Relaxed structures: Cmce LaOS(201) on I-42m Cu2CdSiTe4(001)

2 cells of LaOS(201) on 3 of Cu2CdSiTe4(001), with [010] along [100]; the film is strained by +3.6% and +3.2% in the plane and −3.6% along its normal. The learned potential PET-MAD placed the film on the substrate, for up to three pairs of terminations. DFT then relaxed up to 6 Å on each side of the interface, with the rest of the substrate held and the rest of the film rigid, and the same atoms of each slab alone.

The interface (12 Cd, 24 Cu, 36 La, 36 O, 36 S, 12 Si and 48 Te atoms), relaxed in r2SCAN+rVV10:
204
Lattice="6.1193 0 0 0 18.3578 0 0 0 56" pbc="T T F"
Cu 3.054 0.032 6.964
Te 4.938 1.543 6.972
Te 1.202 4.6 6.968
Cu 3.054 6.152 6.964
Te 4.938 7.663 6.972
Te 1.202 10.719 6.968
Cu 3.054 12.271 6.964
Te 4.938 13.782 6.972
Te 1.202 16.838 6.968
Cd 3.054 3.055 8.508
Cd 3.054 9.174 8.508
Cd 3.054 15.294 8.508
Si 6.117 0.001 8.604
Si 6.117 6.121 8.604
Si 6.117 12.24 8.604
Te 1.423 1.406 10.178
Te 4.691 4.713 10.172
Te 1.423 7.525 10.178
Te 4.691 10.832 10.172
Te 1.423 13.644 10.178
Te 4.691 16.951 10.172
Cu 3.06 0 11.526
Cu 0 3.06 11.526
Cu 3.06 6.119 11.526
Cu 0 9.179 11.526
Cu 3.06 12.239 11.526
Cu 0 15.298 11.526
Te 4.465 1.655 12.882
Te 1.655 4.465 12.882
Te 4.465 7.774 12.882
Te 1.655 10.584 12.882
Te 4.465 13.893 12.882
Te 1.655 16.703 12.882
Cd 0 0 14.473
Si 3.06 3.06 14.473
Cd 0 6.119 14.473
Si 3.06 9.179 14.473
Cd 0 12.239 14.473
Si 3.06 15.298 14.473
Te 1.655 1.655 16.064
Te 4.465 4.465 16.064
Te 1.655 7.774 16.064
Te 4.465 10.584 16.064
Te 1.655 13.893 16.064
Te 4.465 16.703 16.064
Cu 3.06 0 17.42
Cu 0 3.06 17.42
Cu 3.06 6.119 17.42
Cu 0 9.179 17.42
Cu 3.06 12.239 17.42
Cu 0 15.298 17.42
Te 4.714 1.405 18.776
Te 1.405 4.714 18.776
Te 4.714 7.524 18.776
Te 1.405 10.834 18.776
Te 4.714 13.643 18.776
Te 1.405 16.953 18.776
Si 0 0 20.367
Cd 3.06 3.06 20.367
Si 0 6.119 20.367
Cd 3.06 9.179 20.367
Si 0 12.239 20.367
Cd 3.06 15.298 20.367
Te 1.405 1.405 21.958
Te 4.714 4.714 21.958
Te 1.405 7.524 21.958
Te 4.714 10.834 21.958
Te 1.405 13.643 21.958
Te 4.714 16.953 21.958
Cu 3.06 0 23.314
Cu 0 3.06 23.314
Cu 3.06 6.119 23.314
Cu 0 9.179 23.314
Cu 3.06 12.239 23.314
Cu 0 15.298 23.314
Te 4.462 1.646 24.648
Te 1.63 4.477 24.643
Te 4.453 7.804 24.66
Te 1.654 10.585 24.673
Te 4.504 13.871 24.667
Te 1.631 16.711 24.66
Si 3.036 3.065 26.215
Cd 0.134 6.301 26.219
Si 3.105 15.331 26.204
Si 3.032 9.159 26.288
Cd 6.108 12.175 26.307
Cd 6.004 18.27 26.282
Te 4.439 4.585 27.664
Te 1.706 1.541 27.813
Te 1.854 13.773 27.794
Te 1.773 7.761 27.936
Te 4.369 10.61 27.942
Te 4.26 16.781 27.904
Cu 5.69 2.538 28.597
Cu 0.115 15.408 28.564
Cu 0.462 9.744 28.751
O 4.651 1.857 30.036
O 1.191 10.848 30.122
La 2.982 3.346 30.404
La 5.918 12.555 30.36
S 0.319 15.52 30.753
S 3.329 6.216 30.93
S 1.789 7.464 31.62
S 4.899 16.653 31.637
La 5.752 1.476 31.925
La 2.576 10.645 31.855
O 1.268 3.302 32.006
O 4.249 12.542 31.957
O 1.228 12.636 32.214
O 4.357 3.404 32.305
La 5.752 5.394 32.481
La 2.684 14.564 32.465
S 4.944 8.592 32.639
S 1.912 17.732 32.673
S 3.409 0.437 33.723
S 0.312 9.656 33.703
La 2.696 3.589 34.016
La 5.731 12.76 34.008
O 1.127 5.446 34.276
O 4.204 5.501 34.309
O 4.17 14.611 34.272
O 1.12 14.672 34.274
La 2.693 7.37 34.533
La 5.749 16.56 34.558
S 3.425 10.593 34.812
S 0.388 1.396 34.873
S 5.004 2.499 35.841
S 1.944 11.678 35.841
La 5.736 5.646 36.138
La 2.676 14.825 36.138
O 1.172 7.538 36.424
O 4.255 7.536 36.423
O 1.195 16.715 36.423
O 4.232 16.717 36.424
La 2.677 0.243 36.704
La 5.737 9.422 36.704
S 1.945 3.381 36.994
S 5.005 12.56 36.994
S 3.407 4.55 37.966
S 0.348 13.729 37.966
La 2.676 7.694 38.261
La 5.736 16.873 38.261
O 1.097 0.407 38.547
O 4.18 0.408 38.547
O 1.12 9.587 38.547
O 4.157 9.586 38.547
La 5.736 2.293 38.826
La 2.676 11.472 38.826
S 0.354 5.433 39.119
S 3.414 14.612 39.119
S 5.004 6.597 40.087
S 1.944 15.776 40.087
La 2.676 0.565 40.384
La 5.736 9.744 40.384
O 1.195 2.455 40.669
O 4.232 2.457 40.67
O 1.172 11.636 40.67
O 4.255 11.634 40.669
La 2.677 4.341 40.95
La 5.737 13.52 40.95
S 1.945 7.479 41.24
S 5.005 16.658 41.24
S 3.407 8.648 42.212
S 0.348 17.826 42.212
La 5.736 2.614 42.507
La 2.676 11.793 42.507
O 1.097 4.505 42.793
O 4.18 4.506 42.792
O 1.12 13.685 42.792
O 4.157 13.684 42.793
La 5.736 6.391 43.072
La 2.676 15.57 43.072
S 3.414 0.352 43.365
S 0.354 9.531 43.365
S 1.903 1.454 44.358
S 4.962 10.633 44.358
La 2.701 4.641 44.656
La 5.761 13.82 44.656
O 4.255 6.542 44.889
O 1.196 15.721 44.889
O 1.178 6.586 44.97
O 4.238 15.765 44.97
La 2.661 8.426 45.126
La 5.721 17.605 45.126
S 4.98 2.439 45.473
S 1.92 11.618 45.473
S 0.408 3.528 46.431
S 3.467 12.707 46.431
La 5.76 6.609 46.741
La 2.7 15.788 46.741
O 4.136 8.471 46.953
O 1.076 17.65 46.953
O 1.057 8.773 47.209
O 4.117 17.952 47.209
La 2.454 1.366 47.331
La 5.513 10.545 47.331
S 3.493 4.569 47.621
S 0.433 13.748 47.621
S 2.084 5.823 48.565
S 5.144 15.002 48.565
La 2.775 8.677 48.753
La 5.835 17.855 48.753
O 1.251 0.951 49.098
O 4.311 10.129 49.098

The strained slab of Cmce LaOS(201) alone (36 La, 36 O and 36 S atoms), relaxed in r2SCAN+rVV10:
108
Lattice="6.1193 0 0 0 18.3578 0 0 0 33.6" pbc="T T F"
S 4.015 6.055 7.223
S 0.955 15.233 7.223
O 4.368 1.884 7.386
O 1.309 11.063 7.386
La 2.912 3.429 7.652
La 5.972 12.608 7.652
S 2.62 6.274 8.787
S 5.68 15.452 8.787
La 5.605 1.554 9.141
La 2.546 10.732 9.141
O 1.134 3.237 9.252
O 4.194 12.416 9.252
O 4.233 3.469 9.588
O 1.174 12.648 9.588
La 5.564 5.406 9.721
La 2.504 14.585 9.721
S 4.886 8.472 9.884
S 1.826 17.65 9.884
S 3.388 0.304 10.903
S 0.328 9.483 10.903
La 2.559 3.626 11.247
La 5.619 12.805 11.247
O 1.058 5.513 11.482
O 4.117 14.692 11.482
O 4.136 5.479 11.652
O 1.077 14.658 11.652
La 2.693 7.372 11.827
La 5.753 16.551 11.827
S 0.345 1.378 12.117
S 3.404 10.557 12.117
S 4.985 2.506 13.101
S 1.925 11.685 13.101
La 5.717 5.654 13.399
La 2.657 14.833 13.399
O 1.153 7.546 13.684
O 4.236 7.544 13.683
O 1.176 16.723 13.683
O 4.213 16.725 13.684
La 2.658 0.251 13.964
La 5.718 9.43 13.964
S 1.926 3.389 14.254
S 4.986 12.568 14.254
S 3.388 4.557 15.226
S 0.329 13.736 15.226
La 2.657 7.702 15.521
La 5.717 16.881 15.521
O 1.078 0.415 15.807
O 4.161 0.416 15.806
O 1.101 9.595 15.806
O 4.138 9.594 15.807
La 5.717 2.301 16.086
La 2.657 11.48 16.086
S 0.335 5.44 16.379
S 3.395 14.619 16.379
S 4.985 6.604 17.347
S 1.925 15.783 17.347
La 2.657 0.573 17.645
La 5.717 9.752 17.645
O 1.176 2.463 17.929
O 4.213 2.465 17.93
O 1.153 11.644 17.93
O 4.236 11.642 17.929
La 2.658 4.349 18.21
La 5.718 13.528 18.21
S 1.926 7.487 18.5
S 4.986 16.666 18.5
S 3.388 8.655 19.472
S 0.329 17.834 19.472
La 5.717 2.621 19.767
La 2.657 11.8 19.767
O 1.078 4.513 20.053
O 4.161 4.514 20.052
O 1.101 13.693 20.052
O 4.138 13.692 20.053
La 5.717 6.399 20.332
La 2.657 15.578 20.332
S 3.395 0.36 20.625
S 0.335 9.538 20.625
S 1.884 1.462 21.618
S 4.943 10.64 21.618
La 2.682 4.649 21.916
La 5.742 13.828 21.916
O 4.236 6.55 22.149
O 1.177 15.729 22.149
O 1.159 6.594 22.23
O 4.219 15.772 22.23
La 2.642 8.434 22.386
La 5.702 17.613 22.386
S 4.961 2.447 22.733
S 1.901 11.626 22.733
S 0.389 3.536 23.691
S 3.448 12.714 23.691
La 5.74 6.617 24.001
La 2.681 15.796 24.001
O 4.117 8.479 24.213
O 1.057 17.658 24.213
O 1.038 8.78 24.469
O 4.098 17.959 24.469
La 2.434 1.373 24.591
La 5.494 10.553 24.591
S 3.474 4.577 24.881
S 0.414 13.756 24.881
S 2.065 5.831 25.825
S 5.125 15.01 25.825
La 2.756 8.684 26.013
La 5.815 17.863 26.013
O 1.232 0.958 26.358
O 4.292 10.137 26.358
